Relaxed structures from a DFT study of HfCl4 adsorbed on amorphous Ta2O5 with 4.7 OH per nm²

They can include metastable forms and reference structures, such as a clean host or a free molecule. Learned potentials proposed many of the starting structures, and made any amorphous part.

A slab (Cl4H12HfO66Ta24), relaxed in r2SCAN+rVV10 with the first 49 atoms held:
107
Lattice="11.1278 0 0 -0.443 11.4116 0 0 0 33" pbc="T T F"
H 3.724 9.519 5
H 2.882 7.387 5.176
O 2.842 9.295 5.318
O 2.924 6.495 5.567
H 0.595 9.244 5.573
H 1.855 0.684 6.546
O 0.745 9.534 6.479
H 6.773 5.905 6.679
O 9.882 7.999 6.74
O 7.698 6.181 6.752
O 4.599 10.291 6.785
O 2.536 0.328 7.125
O 4.84 5.154 7.054
Ta 2.679 9.712 7.248
Ta 3.183 6.081 7.387
O 7.596 0.341 7.471
O 9.711 10.951 7.577
H 5.228 4.593 7.747
O 1.61 5.16 7.701
O 10.525 2.332 7.774
O 10.202 5.142 7.752
Ta 9.133 6.652 7.841
O 3.209 7.957 7.753
Ta 5.841 0.005 8.033
O 1.934 2.64 7.963
Ta 10.502 9.309 8.037
O 4.866 1.625 8.154
Ta 9.224 1.087 8.33
Ta 0.371 3.85 8.551
O 7.918 2.576 8.663
O 1.227 9.525 8.707
Ta 3.028 1.444 8.814
O 8.508 8.423 8.819
O 3.427 10.754 8.916
O -0.254 7.551 9.128
O 3.652 5.793 9.381
O 8.093 5.995 9.474
O 5.946 4.169 9.618
O 5.814 10.594 9.649
Ta 7.89 4.029 9.814
O 9.86 3.814 9.904
O 9.649 0.663 10.041
O 5.704 8.032 9.97
O 10.435 9.963 10.014
O 1.763 1.004 10.234
O 3.557 2.826 10.165
O 1.224 3.877 10.188
Ta 7.494 7.897 10.373
O 2.809 8.551 10.393
Ta 4.338 4.6 10.539
Ta 0.804 8.479 10.546
Ta 4.375 9.52 10.564
Ta 0.208 0.012 11.242
O 1.297 6.817 11.545
O 7.674 9.393 11.484
O 3.814 11.187 11.51
O -0.06 2.028 11.599
O 7.965 3.573 11.587
Ta 1.933 2.703 11.728
O 1.016 10.002 11.696
O 5.412 5.489 11.841
O 10.282 8.061 11.759
O 2.95 4.641 12.016
O 7.743 6.813 12.006
Ta 9.978 3.573 12.06
O 10.017 5.418 12.051
O 4.854 8.933 12.274
O 3.562 2.294 12.669
O 9.701 11.005 12.663
O 1.649 0.858 12.758
O 0.812 3.918 12.859
Ta 1.744 5.809 13.013
Ta 3.524 0.369 13.081
Ta 9.586 7.028 13.106
O 7.348 0.235 13.173
Ta 8.112 10.195 13.193
Ta 6.556 5.804 13.303
O 3.025 7.124 13.583
O 9.274 3.129 13.724
O 3.034 10.023 13.919
O 8.685 8.504 13.967
O 0.079 6.555 14.091
Ta 4.202 8.528 14.069
O 6.395 4.12 14.171
O 8.361 5.674 14.18
O 5.635 7.024 14.247
O 4.936 0.798 14.362
O 6.107 9.603 14.4
Ta 6.661 0.408 15.013
Ta 8.039 3.8 15.112
O 1.939 5.278 15.059
H 6.455 9.097 15.149
O 8.191 10.934 15.145
H 2.758 5.003 15.484
O 7.409 2.054 15.555
H 8.519 10.418 15.889
O 4.305 8.651 16.009
Cl 10.427 3.977 16.185
Hf 0.448 6.269 16.22
Cl 1.23 8.534 16.182
H 3.455 8.582 16.476
O 5.73 11.026 16.648
O 7.601 4.634 16.727
H 5.241 10.188 16.745
Cl 9.46 7.111 17.013
H 8.092 5.307 17.223
Cl 1.686 5.667 18.116

A slab (Cl4H12HfO66Ta24), relaxed in r2SCAN+rVV10 with the first 49 atoms held:
107
Lattice="11.1278 0 0 -0.443 11.4116 0 0 0 33" pbc="T T F"
H 3.724 9.519 5
H 2.882 7.387 5.176
O 2.842 9.295 5.318
O 2.924 6.495 5.567
H 0.595 9.244 5.573
H 1.855 0.684 6.546
O 0.745 9.534 6.479
H 6.773 5.905 6.679
O 9.882 7.999 6.74
O 7.698 6.181 6.752
O 4.599 10.291 6.785
O 2.536 0.328 7.125
O 4.84 5.154 7.054
Ta 2.679 9.712 7.248
Ta 3.183 6.081 7.387
O 7.596 0.341 7.471
O 9.711 10.951 7.577
H 5.228 4.593 7.747
O 1.61 5.16 7.701
O 10.525 2.332 7.774
O 10.202 5.142 7.752
Ta 9.133 6.652 7.841
O 3.209 7.957 7.753
Ta 5.841 0.005 8.033
O 1.934 2.64 7.963
Ta 10.502 9.309 8.037
O 4.866 1.625 8.154
Ta 9.224 1.087 8.33
Ta 0.371 3.85 8.551
O 7.918 2.576 8.663
O 1.227 9.525 8.707
Ta 3.028 1.444 8.814
O 8.508 8.423 8.819
O 3.427 10.754 8.916
O -0.254 7.551 9.128
O 3.652 5.793 9.381
O 8.093 5.995 9.474
O 5.946 4.169 9.618
O 5.814 10.594 9.649
Ta 7.89 4.029 9.814
O 9.86 3.814 9.904
O 9.649 0.663 10.041
O 5.704 8.032 9.97
O 10.435 9.963 10.014
O 1.763 1.004 10.234
O 3.557 2.826 10.165
O 1.224 3.877 10.188
Ta 7.494 7.897 10.373
O 2.809 8.551 10.393
Ta 4.338 4.601 10.538
Ta 0.804 8.479 10.547
Ta 4.375 9.52 10.563
Ta 0.207 0.012 11.242
O 1.299 6.816 11.544
O 7.673 9.393 11.484
O 3.814 11.186 11.509
O -0.06 2.028 11.599
O 7.966 3.572 11.587
Ta 1.933 2.702 11.728
O 1.017 10.003 11.695
O 5.413 5.491 11.839
O 10.285 8.061 11.763
O 2.951 4.64 12.017
O 7.746 6.814 12.006
Ta 9.978 3.574 12.059
O 10.018 5.419 12.051
O 4.852 8.932 12.274
O 3.563 2.293 12.669
O 9.7 11.004 12.662
O 1.648 0.858 12.758
O 0.812 3.918 12.858
Ta 1.745 5.808 13.012
Ta 3.523 0.368 13.08
Ta 9.589 7.027 13.109
O 7.347 0.236 13.172
Ta 8.111 10.195 13.193
Ta 6.557 5.805 13.301
O 3.025 7.124 13.587
O 9.274 3.131 13.724
O 3.032 10.022 13.919
O 8.685 8.504 13.966
O 0.083 6.553 14.092
Ta 4.202 8.528 14.068
O 6.396 4.12 14.167
O 8.362 5.675 14.179
O 5.635 7.025 14.245
O 4.935 0.797 14.362
O 6.108 9.603 14.398
Ta 6.66 0.409 15.011
Ta 8.038 3.8 15.111
O 1.942 5.268 15.057
H 6.453 9.097 15.148
O 8.192 10.938 15.143
H 2.757 4.984 15.482
O 7.406 2.055 15.555
H 8.52 10.422 15.888
O 4.319 8.661 16.009
Cl 10.423 3.969 16.19
Hf 0.455 6.255 16.221
Cl 1.254 8.512 16.195
H 3.477 8.569 16.485
O 5.733 11.024 16.645
O 7.599 4.641 16.723
H 5.243 10.186 16.739
Cl 9.468 7.11 17
H 8.097 5.308 17.22
Cl 1.68 5.632 18.119

A slab (Cl4H12HfO66Ta24), relaxed in r2SCAN+rVV10 with the first 49 atoms held:
107
Lattice="11.1278 0 0 -0.443 11.4116 0 0 0 33" pbc="T T F"
H 3.724 9.519 5
H 2.882 7.387 5.176
O 2.842 9.295 5.318
O 2.924 6.495 5.567
H 0.595 9.244 5.573
H 1.855 0.684 6.546
O 0.745 9.534 6.479
H 6.773 5.905 6.679
O 9.882 7.999 6.74
O 7.698 6.181 6.752
O 4.599 10.291 6.785
O 2.536 0.328 7.125
O 4.84 5.154 7.054
Ta 2.679 9.712 7.248
Ta 3.183 6.081 7.387
O 7.596 0.341 7.471
O 9.711 10.951 7.577
H 5.228 4.593 7.747
O 1.61 5.16 7.701
O 10.525 2.332 7.774
O 10.202 5.142 7.752
Ta 9.133 6.652 7.841
O 3.209 7.957 7.753
Ta 5.841 0.005 8.033
O 1.934 2.64 7.963
Ta 10.502 9.309 8.037
O 4.866 1.625 8.154
Ta 9.224 1.087 8.33
Ta 0.371 3.85 8.551
O 7.918 2.576 8.663
O 1.227 9.525 8.707
Ta 3.028 1.444 8.814
O 8.508 8.423 8.819
O 3.427 10.754 8.916
O -0.254 7.551 9.128
O 3.652 5.793 9.381
O 8.093 5.995 9.474
O 5.946 4.169 9.618
O 5.814 10.594 9.649
Ta 7.89 4.029 9.814
O 9.86 3.814 9.904
O 9.649 0.663 10.041
O 5.704 8.032 9.97
O 10.435 9.963 10.014
O 1.763 1.004 10.234
O 3.557 2.826 10.165
O 1.224 3.877 10.188
Ta 7.494 7.897 10.373
O 2.809 8.551 10.393
Ta 4.338 4.6 10.538
Ta 0.804 8.479 10.547
Ta 4.375 9.52 10.563
Ta 0.207 0.012 11.242
O 1.299 6.816 11.544
O 7.675 9.393 11.483
O 3.814 11.185 11.51
O -0.06 2.028 11.598
O 7.965 3.574 11.588
Ta 1.933 2.702 11.727
O 1.017 10.003 11.695
O 5.414 5.489 11.84
O 10.286 8.061 11.764
O 2.951 4.639 12.017
O 7.746 6.814 12.007
Ta 9.978 3.574 12.059
O 10.018 5.418 12.052
O 4.853 8.932 12.274
O 3.562 2.292 12.669
O 9.702 11.004 12.663
O 1.647 0.857 12.758
O 0.812 3.918 12.858
Ta 1.745 5.808 13.012
Ta 3.522 0.367 13.08
Ta 9.59 7.027 13.11
O 7.348 0.235 13.17
Ta 8.112 10.194 13.192
Ta 6.558 5.804 13.302
O 3.025 7.123 13.587
O 9.273 3.128 13.723
O 3.032 10.021 13.919
O 8.687 8.504 13.968
O 0.083 6.552 14.093
Ta 4.203 8.527 14.068
O 6.395 4.121 14.171
O 8.362 5.673 14.181
O 5.636 7.024 14.245
O 4.935 0.796 14.361
O 6.109 9.602 14.396
Ta 6.66 0.407 15.01
Ta 8.038 3.799 15.111
O 1.943 5.264 15.055
H 6.453 9.098 15.148
O 8.191 10.936 15.144
H 2.76 4.979 15.477
O 7.407 2.053 15.553
H 8.518 10.421 15.889
O 4.318 8.657 16.009
Cl 10.427 3.964 16.185
Hf 0.457 6.25 16.223
Cl 1.254 8.509 16.201
H 3.472 8.575 16.48
O 5.73 11.024 16.643
O 7.603 4.631 16.728
H 5.242 10.184 16.738
Cl 9.471 7.101 17.012
H 8.098 5.3 17.226
Cl 1.688 5.624 18.116

A slab (Cl4H12HfO66Ta24), relaxed in r2SCAN+rVV10 with the first 49 atoms held:
107
Lattice="11.1278 0 0 -0.443 11.4116 0 0 0 33" pbc="T T F"
H 3.724 9.519 5
H 2.882 7.387 5.176
O 2.842 9.295 5.318
O 2.924 6.495 5.567
H 0.595 9.244 5.573
H 1.855 0.684 6.546
O 0.745 9.534 6.479
H 6.773 5.905 6.679
O 9.882 7.999 6.74
O 7.698 6.181 6.752
O 4.599 10.291 6.785
O 2.536 0.328 7.125
O 4.84 5.154 7.054
Ta 2.679 9.712 7.248
Ta 3.183 6.081 7.387
O 7.596 0.341 7.471
O 9.711 10.951 7.577
H 5.228 4.593 7.747
O 1.61 5.16 7.701
O 10.525 2.332 7.774
O 10.202 5.142 7.752
Ta 9.133 6.652 7.841
O 3.209 7.957 7.753
Ta 5.841 0.005 8.033
O 1.934 2.64 7.963
Ta 10.502 9.309 8.037
O 4.866 1.625 8.154
Ta 9.224 1.087 8.33
Ta 0.371 3.85 8.551
O 7.918 2.576 8.663
O 1.227 9.525 8.707
Ta 3.028 1.444 8.814
O 8.508 8.423 8.819
O 3.427 10.754 8.916
O -0.254 7.551 9.128
O 3.652 5.793 9.381
O 8.093 5.995 9.474
O 5.946 4.169 9.618
O 5.814 10.594 9.649
Ta 7.89 4.029 9.814
O 9.86 3.814 9.904
O 9.649 0.663 10.041
O 5.704 8.032 9.97
O 10.435 9.963 10.014
O 1.763 1.004 10.234
O 3.557 2.826 10.165
O 1.224 3.877 10.188
Ta 7.494 7.897 10.373
O 2.809 8.551 10.393
Ta 4.358 4.616 10.54
Ta 0.807 8.48 10.543
Ta 4.376 9.525 10.574
Ta 0.185 0.019 11.251
O 1.203 6.702 11.256
O 7.735 9.462 11.35
O 3.777 11.161 11.52
O 11.046 2.037 11.57
O 7.997 3.559 11.587
Ta 1.944 2.667 11.689
O 1.025 10.03 11.684
O 5.395 5.551 11.865
O 2.987 4.516 11.959
O 7.737 6.837 11.989
O 10.362 8.127 12.001
Ta 10.015 3.632 12.052
O 9.988 5.483 12.21
O 4.838 8.975 12.336
O 3.561 2.227 12.656
O 9.669 11.076 12.694
O 1.588 0.863 12.768
O 0.819 3.898 12.792
Ta 1.741 5.784 12.781
Ta 3.439 0.337 13.08
O 3.061 7.121 13.064
Ta 8.083 10.176 13.106
O 6.546 11.239 13.207
Ta 6.507 5.995 13.322
Ta 9.685 7.086 13.345
O 9.356 3.205 13.764
O 8.259 8.458 13.792
O 2.858 9.994 13.933
O 0.377 6.486 13.99
Ta 3.971 8.476 13.998
O 6.331 4.28 14.15
O 8.297 5.748 14.236
O 5.507 7.137 14.332
O 4.734 0.743 14.485
O 2.319 5.217 14.71
Ta 7.985 3.832 14.98
H 3.081 4.724 15.032
Ta 6.477 0.351 15.063
O 7.317 2.03 15.108
O 7.922 10.763 15.123
O 5.284 9.608 15.15
H 5.99 9.036 15.479
O 2.766 7.793 15.584
Cl 10.203 8.035 15.645
H 8.38 10.355 15.865
Hf 1.19 6.342 16.099
Cl 10.506 4.58 16.253
H 2.69 8.42 16.321
O 7.656 4.247 16.777
O 6.314 0.172 16.936
H 8.268 4.502 17.474
Cl 2.49 4.917 17.523
H 5.559 10.916 17.548
Cl 1.086 7.788 18.045

A slab (H12O66Ta24), relaxed in r2SCAN+rVV10 with the first 49 atoms held:
102
Lattice="11.1278 0 0 -0.443 11.4116 0 0 0 29" pbc="T T F"
H 3.724 9.519 5
H 2.882 7.387 5.176
O 2.842 9.295 5.318
O 2.924 6.495 5.567
H 0.595 9.244 5.573
H 1.855 0.684 6.546
O 0.745 9.534 6.479
H 6.773 5.905 6.679
O 9.882 7.999 6.74
O 7.698 6.181 6.752
O 4.599 10.291 6.785
O 2.536 0.328 7.125
O 4.84 5.154 7.054
Ta 2.679 9.712 7.248
Ta 3.183 6.081 7.387
O 7.596 0.341 7.471
O 9.711 10.951 7.577
H 5.228 4.593 7.747
O 1.61 5.16 7.701
O 10.525 2.332 7.774
O 10.202 5.142 7.752
Ta 9.133 6.652 7.841
O 3.209 7.957 7.753
Ta 5.841 0.005 8.033
O 1.934 2.64 7.963
Ta 10.502 9.309 8.037
O 4.866 1.625 8.154
Ta 9.224 1.087 8.33
Ta 0.371 3.85 8.551
O 7.918 2.576 8.663
O 1.227 9.525 8.707
Ta 3.028 1.444 8.814
O 8.508 8.423 8.819
O 3.427 10.754 8.916
O -0.254 7.551 9.128
O 3.652 5.793 9.381
O 8.093 5.995 9.474
O 5.946 4.169 9.618
O 5.814 10.594 9.649
Ta 7.89 4.029 9.814
O 9.86 3.814 9.904
O 9.649 0.663 10.041
O 5.704 8.032 9.97
O 10.435 9.963 10.014
O 1.763 1.004 10.234
O 3.557 2.826 10.165
O 1.224 3.877 10.188
Ta 7.494 7.897 10.373
O 2.809 8.551 10.393
Ta 4.313 4.606 10.555
Ta 0.809 8.417 10.57
Ta 4.362 9.523 10.551
Ta -0.216 11.394 11.228
O 1.321 6.832 11.542
O 7.661 9.397 11.493
O 3.796 11.188 11.503
O -0.045 2.022 11.581
O 7.999 3.513 11.585
Ta 1.947 2.723 11.722
O 10.222 8.063 11.723
O 1.011 9.98 11.71
O 2.902 4.63 11.948
O 5.38 5.484 11.892
Ta 10.019 3.586 11.979
O 9.944 5.42 12.013
O 7.691 6.827 12.024
O 4.824 8.953 12.281
O 3.588 2.305 12.657
O 9.706 11.004 12.662
O 1.658 0.873 12.769
O 0.768 3.929 12.835
Ta 3.52 0.397 13.067
Ta 1.714 5.792 13.13
Ta 9.626 7.029 13.11
O 7.373 0.251 13.177
Ta 8.13 10.186 13.19
Ta 6.501 5.884 13.334
O 2.938 7.254 13.611
O 9.366 3.14 13.76
O 0.105 6.581 13.977
O 8.706 8.512 14.003
O 2.994 10.088 13.986
Ta 4.151 8.576 14.058
O 8.335 5.678 14.19
O 6.335 4.217 14.261
O 5.588 7.093 14.314
O 4.943 0.811 14.367
O 6.101 9.644 14.41
O 2.384 5.005 14.749
Ta 8.068 3.761 14.94
Ta 6.657 0.412 14.992
H 6.439 9.121 15.149
O 8.208 10.967 15.149
H 3.07 5.297 15.351
O 7.371 2.088 15.525
H 8.501 10.439 15.896
O 4.153 8.674 16.037
H 3.348 9.005 16.447
O 8.701 4.332 16.622
H 5.277 10.198 16.749
O 5.76 11.036 16.662
H 9.174 5.146 16.81
